Relaxed point defects in BC18OF15 (P-1)

Each is one defect in a periodic cell, named by the atoms that it adds and removes. Nearby atoms may have rearranged, and its site needn't be the most stable one. Unless it was free, the lattice is the bulk crystal's, which may come from another functional.

B in place of one F atom (B5C72F59O4, charge +2), loosely relaxed in r2SCAN+rVV10:
140
Lattice="-6.2894 -8.403 0.0253 -6.4402 8.2975 0.1562 -3.0495 1.7008 -15.154" pbc="T T T"
F -4.904 0.714 -15.053
F -11.223 0.569 -15.023
F -7.79 2.38 -15.019
F -5.433 3.553 -14.346
F -11.412 3.09 -14.207
F -9.343 -3.664 -13.983
F -11.477 -1.967 -14.035
F -9.304 4.723 -13.978
F -11.67 6.048 -13.914
C -13.645 2.566 -13.76
C -7.402 2.408 -13.745
F -9.425 -6.158 -13.412
C -6.202 3.01 -13.404
C -12.353 2.894 -13.324
C -9.432 5.818 -13.22
C -10.648 6.489 -13.17
C -10.556 -1.898 -13.093
F -9.384 1.366 -13.11
C -8.208 -5.847 -12.991
C -9.514 -2.766 -13.038
C -8.196 1.898 -12.732
F -7.225 -2.867 -12.495
C -4.358 -0.687 -12.52
F -7.184 5.624 -12.487
C -8.352 6.284 -12.487
F -5.548 -0.078 -12.434
F -11.572 0.024 -12.266
C -10.592 -0.833 -12.168
C -5.835 3.086 -12.07
C -12.058 2.993 -11.958
C -8.515 -2.78 -11.923
F -4.686 3.734 -11.737
C -8.499 7.424 -11.721
C -8.026 -5.606 -11.574
F -10.805 3.247 -11.581
C -9.71 8.097 -11.644
C -7.873 1.969 -11.375
C -9.582 -0.599 -11.2
C -8.571 -1.511 -11.141
C -6.653 2.582 -11.081
B -8.646 -4.13 -10.951
C -13.058 2.829 -11.03
F -7.478 7.87 -10.965
O -3.414 0.816 -10.907
B -2.671 1.878 -10.579
O -9.686 0.449 -10.384
F -7.549 -1.311 -10.337
B -8.87 1.567 -10.249
F -8.693 4.484 -10.02
F -6.24 2.71 -9.81
F -12.733 2.855 -9.751
C -9.031 -4.356 -9.501
F -5.816 5.729 -9.496
F -5.54 -2.86 -9.412
F -5.412 -0.15 -9.293
C -9.121 -5.767 -9.24
F -12.078 0.051 -9.202
C -9.128 2.388 -8.963
C -9.071 3.786 -8.925
F -9.339 -2.161 -8.585
C -9.355 -3.496 -8.447
C -5.874 -2.225 -8.273
C -6.128 6.295 -8.312
C -5.788 -0.842 -8.205
C -12.407 -0.728 -8.154
C -3.199 2.146 -8.033
F -3.251 0.834 -7.793
C -9.544 1.771 -7.776
C -9.424 4.527 -7.81
F -9.391 5.872 -7.843
F -9.592 0.429 -7.696
F -6.402 4.16 -7.317
F -6.406 -4.288 -7.239
C -9.714 -3.998 -7.202
C -6.315 -2.945 -7.174
C -6.44 5.504 -7.214
C -6.109 -0.196 -7.024
F -6.041 1.15 -7.034
C -3.518 3.03 -7.005
C -12.702 -0.157 -6.928
F -12.712 1.191 -6.88
C -9.826 3.865 -6.655
C -9.892 2.478 -6.64
F -10 -3.178 -6.199
C -6.637 -2.262 -6.009
C -6.741 6.112 -6.005
C -6.521 -0.879 -5.878
F -3.931 2.592 -5.834
C -6.716 7.492 -5.822
F -10.173 4.553 -5.567
F -10.31 1.847 -5.544
F -3.138 -1.041 -5.193
F -9.448 -0.902 -5.151
F -7.041 -3.013 -4.966
F -7.026 5.298 -4.97
B -6.724 -0.138 -4.514
B -6.897 8.175 -4.423
F -8.132 -6.041 -4.344
O -5.809 0.864 -4.281
F -8.118 2.32 -4.349
O -12.282 0.782 -4.165
C -9.092 -0.975 -3.857
C -2.779 -1.033 -3.894
C -5.994 -6.485 -3.464
C -7.172 -5.741 -3.454
C -7.816 -0.554 -3.473
C -1.517 -0.56 -3.524
F -4.898 -1.979 -3.375
F -11.232 -1.904 -3.381
C -5.997 1.888 -3.41
C -7.179 2.623 -3.439
C -10.032 -1.458 -2.961
C -3.708 -1.49 -2.975
C -7.36 -4.693 -2.573
F -8.505 -3.997 -2.593
C -7.391 3.675 -2.568
F -8.54 4.363 -2.615
F -3.841 1.585 -2.461
C -11.403 2.202 -2.454
C -4.995 2.267 -2.515
F -10.244 1.527 -2.449
C -1.251 -0.555 -2.154
C -7.55 -0.616 -2.106
C -5.141 -5.054 -1.714
C -6.343 -4.354 -1.692
C -6.397 4.026 -1.664
C -9.719 -1.501 -1.611
C -3.395 -1.47 -1.623
F -6.338 -0.26 -1.639
C -5.197 3.324 -1.639
F -12.775 -0.26 -1.513
C -8.473 -1.072 -1.184
C -2.162 -0.991 -1.211
F -4.172 -4.752 -0.831
F -6.523 -3.351 -0.817
F -6.613 5.036 -0.806
F -10.598 -1.962 -0.716
F -4.259 -1.93 -0.716
F -4.251 3.636 -0.739
F -10.823 0.715 0.101

B in place of one F atom (B5C72F59O4, charge +1, atomic moments summing to 0.6 μB), loosely relaxed in r2SCAN+rVV10:
140
Lattice="-6.2894 -8.403 0.0253 -6.4402 8.2975 0.1562 -3.0495 1.7008 -15.154" pbc="T T T"
F -4.886 0.689 -15.051
F -11.228 0.578 -15.036
F -7.769 2.398 -15.035
F -5.394 3.492 -14.35
F -11.421 3.139 -14.217
F -11.452 -2.033 -14.053
F -9.275 4.738 -13.972
F -11.626 6.084 -13.961
F -9.354 -3.724 -13.916
C -7.393 2.414 -13.753
C -13.639 2.573 -13.753
F -9.4 -6.223 -13.397
C -6.179 2.98 -13.405
C -12.353 2.913 -13.325
C -9.414 5.826 -13.203
C -10.627 6.503 -13.176
C -10.542 -1.901 -13.086
F -9.41 1.429 -13.149
C -8.192 -5.875 -12.977
C -9.505 -2.78 -12.977
C -8.214 1.92 -12.756
F -7.181 -2.825 -12.491
C -4.347 -0.682 -12.517
F -5.531 -0.06 -12.459
F -7.186 5.604 -12.427
C -8.347 6.274 -12.442
F -11.624 0.05 -12.312
C -10.626 -0.824 -12.194
C -5.821 3.037 -12.068
C -12.047 2.995 -11.963
C -8.509 -2.788 -11.876
F -4.654 3.627 -11.711
C -8.507 7.404 -11.665
C -7.999 -5.652 -11.564
F -10.797 3.271 -11.589
C -9.713 8.089 -11.613
C -7.897 1.973 -11.398
C -9.612 -0.595 -11.238
C -8.611 -1.514 -11.129
C -6.666 2.552 -11.093
C -13.036 2.792 -11.034
B -8.571 -4.105 -10.936
O -3.421 0.812 -10.883
F -7.507 7.831 -10.874
B -8.942 -6.533 -10.549
O -9.713 0.459 -10.398
F -7.617 -1.297 -10.258
B -8.904 1.559 -10.281
F -8.721 4.485 -10.066
F -6.263 2.667 -9.814
F -12.701 2.815 -9.752
C -9 -4.371 -9.489
F -5.819 5.756 -9.492
F -5.555 -2.875 -9.41
F -5.399 -0.165 -9.297
C -9.102 -5.776 -9.232
F -12.081 0.085 -9.184
C -9.156 2.398 -8.991
C -9.094 3.792 -8.964
F -9.333 -2.182 -8.545
C -9.339 -3.518 -8.434
C -5.883 -2.234 -8.276
C -6.129 6.32 -8.312
C -5.784 -0.853 -8.213
C -12.408 -0.703 -8.148
C -3.19 2.13 -8.03
C -9.433 4.544 -7.851
F -9.393 5.889 -7.899
F -3.245 0.813 -7.795
C -9.559 1.791 -7.797
F -9.609 0.449 -7.699
F -6.415 4.181 -7.329
F -6.425 -4.29 -7.23
C -9.714 -4.027 -7.195
C -6.328 -2.947 -7.173
C -6.447 5.524 -7.219
C -6.102 -0.203 -7.034
F -6.03 1.143 -7.046
C -3.516 3.004 -6.999
C -12.71 -0.14 -6.921
F -12.724 1.208 -6.865
C -9.897 2.51 -6.664
C -9.829 3.896 -6.688
F -10.011 -3.205 -6.191
C -6.645 -2.262 -6.01
C -6.752 6.125 -6.009
C -6.519 -0.88 -5.885
F -3.939 2.563 -5.827
C -6.727 7.504 -5.819
F -10.31 1.886 -5.56
F -10.164 4.593 -5.597
F -3.148 -1.022 -5.183
F -9.444 -0.894 -5.168
F -7.051 -3.01 -4.963
F -7.04 5.304 -4.977
B -6.722 -0.136 -4.524
F -8.104 2.344 -4.361
B -6.904 8.184 -4.421
F -8.153 -6.037 -4.325
O -5.808 0.866 -4.293
O -12.293 0.792 -4.17
C -9.089 -0.966 -3.872
C -2.783 -1.025 -3.885
C -6.008 -6.478 -3.456
C -1.519 -0.556 -3.519
C -7.816 -0.544 -3.484
C -7.185 -5.739 -3.44
F -4.9 -1.971 -3.363
F -11.226 -1.906 -3.401
C -5.993 1.889 -3.416
C -7.166 2.635 -3.443
C -10.028 -1.453 -2.979
C -3.707 -1.486 -2.964
C -7.366 -4.687 -2.561
F -8.512 -3.99 -2.583
C -7.376 3.683 -2.568
F -8.522 4.378 -2.618
F -10.255 1.536 -2.451
F -3.847 1.573 -2.463
C -4.998 2.262 -2.517
C -11.418 2.208 -2.448
C -1.246 -0.563 -2.151
C -7.553 -0.608 -2.116
C -5.151 -5.045 -1.708
C -6.348 -4.342 -1.684
C -6.388 4.027 -1.659
C -9.717 -1.496 -1.628
C -3.389 -1.474 -1.613
F -6.342 -0.255 -1.646
C -5.195 3.317 -1.637
F -12.765 -0.278 -1.515
C -8.475 -1.065 -1.193
C -2.152 -1.002 -1.206
F -4.173 -4.742 -0.838
F -6.522 -3.329 -0.822
F -6.6 5.039 -0.8
F -10.596 -1.968 -0.742
F -4.249 -1.935 -0.705
F -4.249 3.621 -0.736
F -10.831 0.734 0.105

B in place of one F atom (B5C72F59O4, charge -1, atomic moments summing to 0.5 μB), loosely relaxed in r2SCAN+rVV10:
140
Lattice="-6.2894 -8.403 0.0253 -6.4402 8.2975 0.1562 -3.0495 1.7008 -15.154" pbc="T T T"
F -4.886 0.755 -15.08
F -11.245 0.605 -14.996
F -5.161 3.506 -14.37
F -11.488 3.399 -14.317
F -9.173 -3.491 -14.056
F -11.542 -2.111 -14.075
F -9.25 4.879 -14.005
F -11.622 6.26 -13.992
C -13.609 2.544 -13.766
C -7.257 2.587 -13.848
F -3.013 1.89 -13.425
C -12.363 3.01 -13.382
C -6.027 3.081 -13.448
F -9.372 1.766 -13.349
C -9.363 -2.451 -13.228
C -10.566 -1.758 -13.226
C -9.428 5.923 -13.177
C -10.632 6.615 -13.155
C -8.169 2.177 -12.897
C -14.521 2.166 -12.8
C -4.358 -0.609 -12.45
F -5.525 0.06 -12.463
C -8.35 -2.07 -12.367
C -10.744 -0.679 -12.372
F -11.904 -0.005 -12.403
F -7.198 -2.754 -12.33
F -7.261 5.613 -12.286
C -8.411 6.31 -12.323
C -5.723 3.154 -12.097
C -12.055 3.082 -12.032
F -10.848 3.562 -11.65
F -4.548 3.683 -11.712
C -8.541 -0.997 -11.518
C -9.719 -0.261 -11.529
C -7.909 2.223 -11.528
C -8.59 7.378 -11.465
C -9.77 8.116 -11.452
C -14.263 2.216 -11.429
C -6.653 2.721 -11.167
C -12.989 2.686 -11.091
O -3.5 0.866 -10.785
O -9.879 0.793 -10.691
F -7.581 -0.67 -10.638
F -7.619 7.685 -10.588
B -8.866 -6.506 -10.499
B -8.978 1.808 -10.471
F -8.52 -3.651 -9.984
F -8.79 4.693 -9.995
F -6.311 2.793 -9.869
F -12.609 2.763 -9.8
F -5.538 -2.755 -9.484
F -5.671 5.532 -9.397
F -5.591 -0.043 -9.285
F -11.868 -0.161 -9.195
C -9.04 -5.825 -9.148
C -9.178 2.529 -9.1
C -8.94 -4.433 -8.946
C -9.135 3.912 -8.948
C -5.912 -2.18 -8.333
C -5.932 -0.796 -8.234
C -6.008 6.135 -8.249
C -12.245 -0.885 -8.134
F -9.511 0.467 -7.962
F -3.218 0.52 -8.05
C -9.52 1.815 -7.951
C -3.188 1.881 -8.026
C -9.308 -3.809 -7.786
C -9.452 4.56 -7.767
F -9.267 -2.442 -7.737
F -9.426 5.904 -7.692
F -6.215 -4.299 -7.317
C -6.251 -2.957 -7.234
F -6.507 4.05 -7.245
C -6.409 5.388 -7.15
C -6.287 -0.212 -7.032
F -6.352 1.134 -7.007
C -12.579 -0.267 -6.944
F -12.568 1.082 -6.943
C -3.51 2.501 -6.853
C -9.844 2.424 -6.753
C -9.809 3.807 -6.658
C -9.756 -4.503 -6.644
C -6.594 -2.331 -6.047
C -6.745 6.048 -5.979
C -6.606 -0.948 -5.892
F -3.897 1.735 -5.801
C -6.675 7.432 -5.827
F -10.215 1.694 -5.696
F -10.146 4.403 -5.508
B -10.227 -3.907 -5.333
F -3.116 -1.12 -5.209
F -9.54 -1.019 -5.12
F -6.886 -3.127 -4.996
F -7.191 5.285 -4.959
B -6.815 -0.245 -4.515
B -6.883 8.157 -4.463
F -8.18 2.262 -4.369
F -8.179 -6.075 -4.288
O -5.906 0.762 -4.279
O -12.297 0.794 -4.223
C -2.761 -1.06 -3.912
C -9.173 -1.079 -3.826
C -1.504 -0.568 -3.552
C -6.001 -6.479 -3.504
C -7.887 -0.663 -3.463
C -7.23 2.569 -3.469
C -7.186 -5.754 -3.445
F -4.875 -2.006 -3.376
C -6.067 1.811 -3.436
F -11.361 -1.842 -3.238
C -3.688 -1.5 -2.983
C -10.112 -1.487 -2.892
F -8.554 4.353 -2.683
C -7.34 -4.702 -2.562
F -10.227 1.54 -2.557
C -5.05 2.215 -2.577
C -7.415 3.644 -2.624
F -8.483 -4.007 -2.527
F -3.896 1.531 -2.54
C -11.388 2.214 -2.527
C -1.242 -0.538 -2.183
C -7.604 -0.674 -2.098
C -5.093 -5.031 -1.792
C -6.294 -4.341 -1.732
F -6.381 -0.31 -1.654
C -5.224 3.295 -1.725
C -6.414 4.008 -1.741
C -3.378 -1.452 -1.633
C -9.774 -1.495 -1.547
F -12.775 -0.223 -1.542
C -2.146 -0.967 -1.231
C -8.515 -1.081 -1.145
F -4.087 -4.703 -0.966
F -6.456 -3.316 -0.879
F -4.253 3.636 -0.865
F -6.604 5.048 -0.912
F -4.243 -1.885 -0.714
F -10.648 -1.912 -0.627
F -4.512 0.845 0
F -10.878 0.809 0.081

C in place of one B atom (B3C73F60O4, charge -1), loosely relaxed in r2SCAN+rVV10:
140
Lattice="-6.2894 -8.403 0.0253 -6.4402 8.2975 0.1562 -3.0495 1.7008 -15.154" pbc="T T T"
F -4.906 0.764 -15.085
F -11.259 0.676 -14.999
F -5.182 3.549 -14.356
F -11.506 3.407 -14.269
F -9.202 -3.455 -14.115
F -11.569 -2.074 -14.088
F -11.608 6.272 -13.965
F -9.219 4.91 -13.933
C -7.266 2.609 -13.836
C -13.632 2.519 -13.715
F -3.068 1.914 -13.419
C -6.044 3.117 -13.433
C -9.38 -2.429 -13.27
F -9.375 1.766 -13.345
C -12.392 3.003 -13.333
C -10.582 -1.735 -13.243
C -9.426 5.957 -13.111
C -10.636 6.638 -13.111
C -8.177 2.187 -12.89
C -14.565 2.148 -12.77
F -5.541 0.098 -12.488
F -7.211 -2.748 -12.389
C -8.359 -2.063 -12.409
C -10.756 -0.669 -12.372
C -4.373 -0.574 -12.429
F -11.916 0.001 -12.379
F -7.269 5.685 -12.184
C -8.428 6.369 -12.248
C -5.739 3.2 -12.082
C -12.114 3.087 -11.975
F -4.582 3.754 -11.691
F -10.902 3.552 -11.57
C -7.9 -6.093 -11.531
C -8.542 -1.002 -11.544
C -9.72 -0.266 -11.534
C -7.917 2.234 -11.52
C -8.621 7.445 -11.396
C -9.802 8.189 -11.422
C -6.669 2.749 -11.159
C -13.045 2.687 -11.041
O -3.596 1.032 -10.895
F -7.574 -0.69 -10.666
O -9.87 0.776 -10.679
C -8.812 -6.497 -10.529
B -8.983 1.802 -10.467
F -7.647 7.728 -10.514
F -8.531 -3.695 -10.048
F -8.807 4.685 -9.962
F -6.331 2.826 -9.857
F -12.674 2.742 -9.737
F -5.54 -2.766 -9.458
F -5.616 5.562 -9.398
C -9.008 -5.899 -9.257
F -5.585 -0.047 -9.296
F -11.86 -0.131 -9.183
C -9.18 2.51 -9.086
C -8.898 -4.51 -9.026
C -9.142 3.892 -8.924
C -5.913 -2.173 -8.319
C -5.976 6.154 -8.255
C -5.929 -0.787 -8.238
F -3.143 0.424 -8.191
C -12.244 -0.864 -8.136
C -3.143 1.781 -8.145
F -9.497 0.439 -7.956
C -9.514 1.788 -7.942
C -9.254 -3.898 -7.841
F -9.247 -2.543 -7.754
C -9.456 4.531 -7.735
F -9.437 5.874 -7.649
F -6.229 -4.278 -7.265
C -6.258 -2.934 -7.21
F -6.395 4.051 -7.238
C -6.366 5.394 -7.16
C -6.285 -0.186 -7.044
F -6.344 1.161 -7.039
C -12.599 -0.261 -6.944
F -12.602 1.087 -6.927
C -3.494 2.369 -6.949
C -9.705 -4.655 -6.767
C -9.838 2.383 -6.736
C -9.809 3.766 -6.633
C -6.614 -2.29 -6.037
C -6.718 6.039 -5.988
C -6.614 -0.905 -5.895
F -3.873 1.605 -5.903
C -6.68 7.423 -5.831
F -10.199 1.638 -5.684
F -10.1 -4.066 -5.612
F -10.147 4.357 -5.478
F -3.133 -1.141 -5.214
F -9.495 -1.176 -5.129
F -6.939 -3.075 -4.985
F -7.089 5.252 -4.95
B -6.821 -0.194 -4.523
B -6.896 8.134 -4.463
F -8.173 -6.085 -4.381
O -5.927 0.828 -4.293
F -8.228 2.298 -4.3
O -12.297 0.757 -4.206
C -2.781 -1.073 -3.917
C -9.145 -1.112 -3.831
C -1.518 -0.594 -3.56
C -6.026 -6.503 -3.506
C -7.206 -5.769 -3.504
C -7.886 -0.626 -3.467
F -4.91 -1.98 -3.373
C -6.083 1.862 -3.431
C -7.258 2.601 -3.42
F -11.269 -2.033 -3.29
C -3.714 -1.488 -2.984
C -10.076 -1.537 -2.899
F -8.526 -3.997 -2.685
C -7.382 -4.699 -2.648
F -3.892 1.581 -2.577
C -5.051 2.259 -2.585
C -7.435 3.661 -2.554
F -8.579 4.363 -2.588
F -10.279 1.52 -2.492
C -11.437 2.2 -2.504
C -1.252 -0.562 -2.19
C -7.62 -0.603 -2.097
C -5.163 -5.024 -1.798
C -6.363 -4.325 -1.79
C -5.22 3.323 -1.71
C -6.418 4.024 -1.688
C -3.405 -1.434 -1.634
F -12.771 -0.275 -1.563
F -6.41 -0.21 -1.648
C -9.768 -1.492 -1.547
C -2.165 -0.964 -1.233
C -8.528 -1.023 -1.144
F -4.177 -4.675 -0.961
F -6.541 -3.279 -0.968
F -4.231 3.658 -0.87
F -6.596 5.058 -0.854
F -4.277 -1.856 -0.718
F -10.635 -1.929 -0.637
F -4.516 0.87 0.007
F -10.907 0.792 0.124

C in place of one O atom (B4C73F60O3, charge -2), loosely relaxed in r2SCAN+rVV10:
140
Lattice="-6.2894 -8.403 0.0253 -6.4402 8.2975 0.1562 -3.0495 1.7008 -15.154" pbc="T T T"
F -4.877 0.73 -15.059
F -11.254 0.732 -14.99
F -9.253 -3.587 -14.314
F -5.095 3.382 -14.333
F -11.609 -2.134 -14.223
F -11.519 3.48 -14.246
F -9.254 4.912 -14.058
F -11.607 6.302 -14.031
C -7.267 2.67 -13.777
C -13.577 2.489 -13.726
C -9.437 -2.601 -13.404
F -2.956 1.76 -13.414
C -6 3.068 -13.392
C -10.616 -1.86 -13.342
F -9.425 1.996 -13.302
C -12.357 3.004 -13.322
C -9.429 5.928 -13.199
C -10.629 6.626 -13.172
C -14.484 2.071 -12.777
C -8.21 2.351 -12.818
F -7.255 -2.981 -12.573
C -8.411 -2.278 -12.523
F -11.909 -0.117 -12.455
F -5.51 0.07 -12.455
C -10.752 -0.827 -12.441
C -4.361 -0.618 -12.443
F -7.265 5.585 -12.306
C -8.411 6.275 -12.328
C -12.058 3.098 -11.972
C -5.699 3.133 -12.042
F -4.461 3.537 -11.651
C -8.554 -1.271 -11.613
C -9.705 -0.426 -11.55
F -10.936 3.726 -11.587
C -14.234 2.13 -11.403
C -7.963 2.409 -11.447
C -8.596 7.323 -11.448
C -9.77 8.064 -11.434
C -6.669 2.804 -11.112
C -12.983 2.648 -11.046
F -7.523 -1.035 -10.775
C -9.685 0.674 -10.749
O -3.478 0.808 -10.738
F -7.633 7.615 -10.559
B -8.864 -6.573 -10.506
B -8.998 1.854 -10.365
F -8.675 -3.693 -10.019
F -8.837 4.781 -9.87
F -6.304 2.875 -9.804
F -12.663 2.765 -9.743
F -5.63 -2.756 -9.508
F -5.64 5.586 -9.401
F -5.621 -0.03 -9.318
F -11.923 -0.094 -9.17
C -9.075 -5.855 -9.135
C -9.04 -4.471 -8.982
C -9.221 2.599 -8.988
C -9.187 3.981 -8.825
C -5.995 -2.159 -8.366
C -5.972 -0.774 -8.264
C -6.018 6.177 -8.26
C -12.287 -0.841 -8.125
F -3.157 0.491 -8.022
C -3.155 1.841 -8.016
C -9.392 -3.821 -7.81
F -9.587 0.546 -7.816
C -9.573 1.9 -7.834
F -9.385 -2.477 -7.739
C -9.511 4.637 -7.647
F -9.498 5.99 -7.586
F -6.37 -4.267 -7.338
C -6.357 -2.92 -7.262
F -6.406 4.067 -7.238
C -6.409 5.413 -7.166
C -6.285 -0.181 -7.056
F -6.277 1.169 -7.027
C -12.633 -0.246 -6.928
F -12.644 1.106 -6.901
C -3.498 2.447 -6.822
C -9.765 -4.573 -6.706
C -9.909 2.513 -6.641
C -9.88 3.894 -6.537
C -6.685 -2.283 -6.08
C -6.765 6.052 -5.993
C -6.634 -0.9 -5.909
F -3.87 1.712 -5.766
C -6.721 7.435 -5.817
F -10.123 -3.975 -5.559
F -10.287 1.777 -5.58
F -10.242 4.491 -5.382
F -3.158 -1.099 -5.176
F -9.491 -1.192 -5.122
F -7.032 -3.081 -5.04
F -7.124 5.254 -4.958
B -6.815 -0.212 -4.527
F -8.119 -6.082 -4.399
B -6.908 8.125 -4.44
O -5.876 0.788 -4.276
F -8.178 2.278 -4.334
O -12.255 0.719 -4.169
C -2.789 -1.064 -3.88
C -9.131 -1.127 -3.823
C -5.979 -6.518 -3.509
C -7.151 -5.771 -3.518
C -7.868 -0.632 -3.468
C -1.517 -0.587 -3.535
C -6.04 1.839 -3.446
C -7.215 2.583 -3.449
F -11.246 -2.061 -3.282
F -4.915 -1.97 -3.337
C -10.056 -1.555 -2.89
C -3.715 -1.487 -2.946
C -7.332 -4.69 -2.678
F -8.48 -3.994 -2.725
F -3.852 1.584 -2.576
C -5.015 2.256 -2.598
C -7.4 3.652 -2.594
F -8.544 4.352 -2.638
F -10.228 1.532 -2.489
C -11.39 2.207 -2.515
C -1.251 -0.553 -2.161
C -7.612 -0.585 -2.093
C -5.116 -5.003 -1.83
C -6.315 -4.301 -1.826
C -5.187 3.332 -1.739
C -6.388 4.028 -1.729
C -3.401 -1.434 -1.594
F -6.402 -0.185 -1.641
C -9.751 -1.49 -1.537
F -12.762 -0.275 -1.537
C -2.156 -0.964 -1.206
C -8.519 -0.996 -1.138
F -4.131 -4.653 -0.99
F -6.498 -3.254 -1.011
F -4.203 3.681 -0.9
F -6.576 5.069 -0.903
F -4.265 -1.859 -0.67
F -10.618 -1.923 -0.617
F -10.832 0.77 0.118
F -4.525 0.927 0.06

C in place of one O atom (B4C73F60O3, charge +1, atomic moments summing to 0.6 μB), loosely relaxed in r2SCAN+rVV10:
140
Lattice="-6.2894 -8.403 0.0253 -6.4402 8.2975 0.1562 -3.0495 1.7008 -15.154" pbc="T T T"
F -4.884 0.752 -15.097
F -11.261 0.66 -14.986
F -5.178 3.437 -14.331
F -9.296 -3.546 -14.195
F -11.618 -2.148 -14.154
F -11.506 3.427 -14.245
F -9.289 4.893 -14.028
F -11.658 6.289 -14.002
C -7.313 2.629 -13.811
C -13.6 2.499 -13.731
F -2.999 1.826 -13.404
C -6.059 3.07 -13.409
C -9.447 -2.566 -13.33
C -10.655 -1.848 -13.291
F -9.442 1.858 -13.278
C -12.363 2.98 -13.33
C -9.467 5.924 -13.191
C -10.666 6.624 -13.165
C -14.516 2.102 -12.773
C -8.237 2.28 -12.849
F -7.268 -2.986 -12.53
C -8.39 -2.281 -12.463
C -10.799 -0.827 -12.383
C -4.39 -0.609 -12.446
F -11.906 -0.108 -12.36
F -5.551 0.07 -12.448
F -7.296 5.59 -12.302
C -8.447 6.288 -12.328
C -5.744 3.155 -12.058
C -12.062 3.049 -11.976
F -4.534 3.624 -11.692
F -10.89 3.594 -11.582
C -8.545 -1.299 -11.525
C -9.727 -0.493 -11.49
C -7.975 2.385 -11.476
C -8.621 7.346 -11.458
C -14.255 2.142 -11.401
C -9.796 8.087 -11.446
C -6.687 2.813 -11.109
C -12.995 2.631 -11.041
C -9.627 0.681 -10.833
F -7.567 -1.037 -10.682
O -3.507 0.829 -10.748
F -7.647 7.648 -10.58
B -8.887 -6.566 -10.496
B -8.979 1.93 -10.366
F -8.686 -3.683 -10.018
F -8.775 4.764 -9.857
F -6.339 2.897 -9.819
F -12.65 2.722 -9.743
F -5.609 -2.746 -9.49
F -5.61 5.636 -9.46
F -5.658 -0.018 -9.315
F -11.881 -0.054 -9.229
C -9.09 -5.849 -9.127
C -9.041 -4.467 -8.969
C -9.191 2.584 -8.996
C -9.132 3.974 -8.828
C -5.96 -2.153 -8.339
C -5.978 6.217 -8.308
C -12.251 -0.804 -8.173
C -5.97 -0.768 -8.248
F -3.182 0.493 -8.028
C -3.167 1.841 -8.01
F -9.572 0.502 -7.938
C -9.558 1.846 -7.866
C -9.371 -3.817 -7.793
F -9.35 -2.472 -7.723
C -9.476 4.594 -7.642
F -9.464 5.932 -7.548
F -6.286 -4.266 -7.313
F -6.37 4.106 -7.304
C -6.296 -2.921 -7.232
C -6.356 5.449 -7.215
C -12.598 -0.209 -6.972
C -6.289 -0.174 -7.039
F -6.315 1.175 -7.021
F -12.602 1.139 -6.949
C -3.496 2.446 -6.81
C -9.745 -4.572 -6.688
C -9.881 2.427 -6.657
C -9.844 3.815 -6.548
C -6.627 -2.284 -6.048
C -6.706 6.083 -6.032
C -6.607 -0.9 -5.892
C -6.672 7.465 -5.864
F -3.873 1.711 -5.761
F -10.249 1.683 -5.617
F -10.091 -3.972 -5.545
F -10.186 4.39 -5.398
F -3.125 -1.104 -5.228
F -9.48 -1.151 -5.126
F -6.956 -3.077 -5.007
F -7.072 5.285 -5.008
B -6.801 -0.196 -4.508
B -6.885 8.158 -4.474
F -8.135 -6.052 -4.384
O -5.893 0.81 -4.281
F -8.175 2.296 -4.337
O -12.28 0.772 -4.216
C -2.771 -1.051 -3.931
C -9.133 -1.101 -3.825
C -1.506 -0.576 -3.573
C -5.993 -6.489 -3.514
C -7.167 -5.745 -3.506
C -7.872 -0.624 -3.458
F -4.901 -1.959 -3.389
C -6.049 1.855 -3.432
C -7.218 2.606 -3.445
F -11.264 -2.014 -3.302
C -3.704 -1.475 -3
C -10.071 -1.531 -2.902
F -8.486 -3.976 -2.673
C -7.345 -4.678 -2.646
C -5.026 2.259 -2.578
C -7.402 3.678 -2.592
F -8.542 4.383 -2.64
F -10.241 1.525 -2.506
F -3.871 1.576 -2.547
C -11.396 2.206 -2.516
C -1.235 -0.553 -2.203
C -7.607 -0.609 -2.088
C -5.122 -5.022 -1.804
C -6.32 -4.32 -1.786
C -3.387 -1.431 -1.65
C -5.199 3.333 -1.716
C -6.394 4.04 -1.716
F -12.755 -0.264 -1.572
F -6.401 -0.216 -1.631
C -9.762 -1.497 -1.549
C -2.146 -0.965 -1.25
C -8.521 -1.035 -1.144
F -4.142 -4.69 -0.948
F -6.5 -3.297 -0.929
F -4.222 3.665 -0.857
F -6.583 5.071 -0.879
F -4.257 -1.852 -0.73
F -10.631 -1.927 -0.635
F -4.563 0.871 0.045
F -10.863 0.784 0.121
